Relaxed structures: In0.6875Ga0.3125As/In0.6875Al0.3125As0.125P0.875 on In0.75Al0.25As(001)

Each layer is strained to the substrate's lattice, and an alloy is one quasirandom cell.

A superlattice of the two layers (Al6As26Ga6In36P22), relaxed in r2SCAN:
96
Lattice="8.4584 0 0 0 8.4584 0 0 0 34.3812" pbc="T T T"
Ga 4.194 0.019 0.722
In 0.037 4.208 0.732
In 4.194 4.203 0.713
In 0.035 0.019 0.787
As 2.243 0.003 2.234
As 6.219 0.033 2.15
As 6.338 4.196 2.192
As 2.123 4.226 2.28
In 6.299 6.343 3.669
In 2.161 2.114 3.796
In 6.297 2.115 3.763
In 2.164 6.345 3.784
As 8.422 6.354 5.195
As 8.449 2.106 5.257
As 4.275 6.243 5.328
As 4.239 2.221 5.389
Ga 4.257 4.258 6.789
In 8.429 4.256 6.767
In 4.257 8.438 6.767
In 8.424 8.434 6.762
As 2.218 4.33 8.181
As 2.112 8.36 8.237
As 6.339 0.002 8.335
As 6.237 4.23 8.276
In 2.148 2.121 9.628
Ga 6.301 2.115 9.642
Ga 2.154 6.343 9.615
Ga 6.308 6.345 9.629
As 0.002 6.321 10.885
As 8.354 2.136 10.982
As 4.231 6.43 11.016
As 4.325 2.025 11.11
In 8.435 8.428 12.449
In 4.256 4.255 12.509
In 8.43 4.26 12.49
Ga 4.257 8.431 12.489
As 6.256 8.417 13.943
As 2.205 8.451 13.874
As 2.106 4.234 13.983
As 6.35 4.263 14.055
In 2.127 2.087 15.463
In 6.332 2.086 15.488
In 2.128 6.369 15.481
In 6.33 6.368 15.588
As 0.01 2.095 17
As 4.22 2.127 17.017
As 4.188 6.334 17.082
As 0.039 6.363 17.062
In 0.033 0.025 18.591
In 4.199 0.028 18.551
In 0.035 4.204 18.563
In 4.194 4.205 18.603
P 6.325 0.001 19.94
P 6.351 4.232 19.973
P 2.138 0.105 20.05
P 2.106 4.13 20.098
Al 2.132 2.089 21.383
In 6.317 2.099 21.374
In 2.132 6.376 21.418
In 6.321 6.365 21.385
P 0.099 2 22.652
P 4.122 2.109 22.758
P 8.441 6.457 22.796
P 4.242 6.355 22.883
Al 0.002 0.046 24.024
Al 4.225 0.037 24.045
In 0.028 4.184 24
Al 4.186 4.2 24.013
P 2.107 0.009 25.221
P 6.351 0.125 25.282
P 2.211 4.226 25.312
As 6.243 4.115 25.376
In 2.134 2.093 26.701
Al 6.335 2.052 26.729
In 2.093 6.369 26.679
In 6.37 6.408 26.704
P 4.334 2.083 28.047
P 8.365 2.113 28.019
P 0.018 6.337 28.151
As 4.215 6.36 28.187
In 0.011 0.041 29.52
In 4.224 0.082 29.605
In 4.237 4.135 29.567
In 8.457 4.18 29.553
P 6.369 0.01 30.957
P 2.095 0.128 31.009
P 2.125 4.095 31.03
P 6.341 4.215 30.998
In 2.128 6.359 32.325
Al 2.117 2.09 32.367
In 6.345 2.089 32.404
In 6.331 6.365 32.378
P 4.115 2.005 33.723
P 0.121 2.101 33.682
P 0.016 6.353 33.75
P 4.212 6.448 33.808
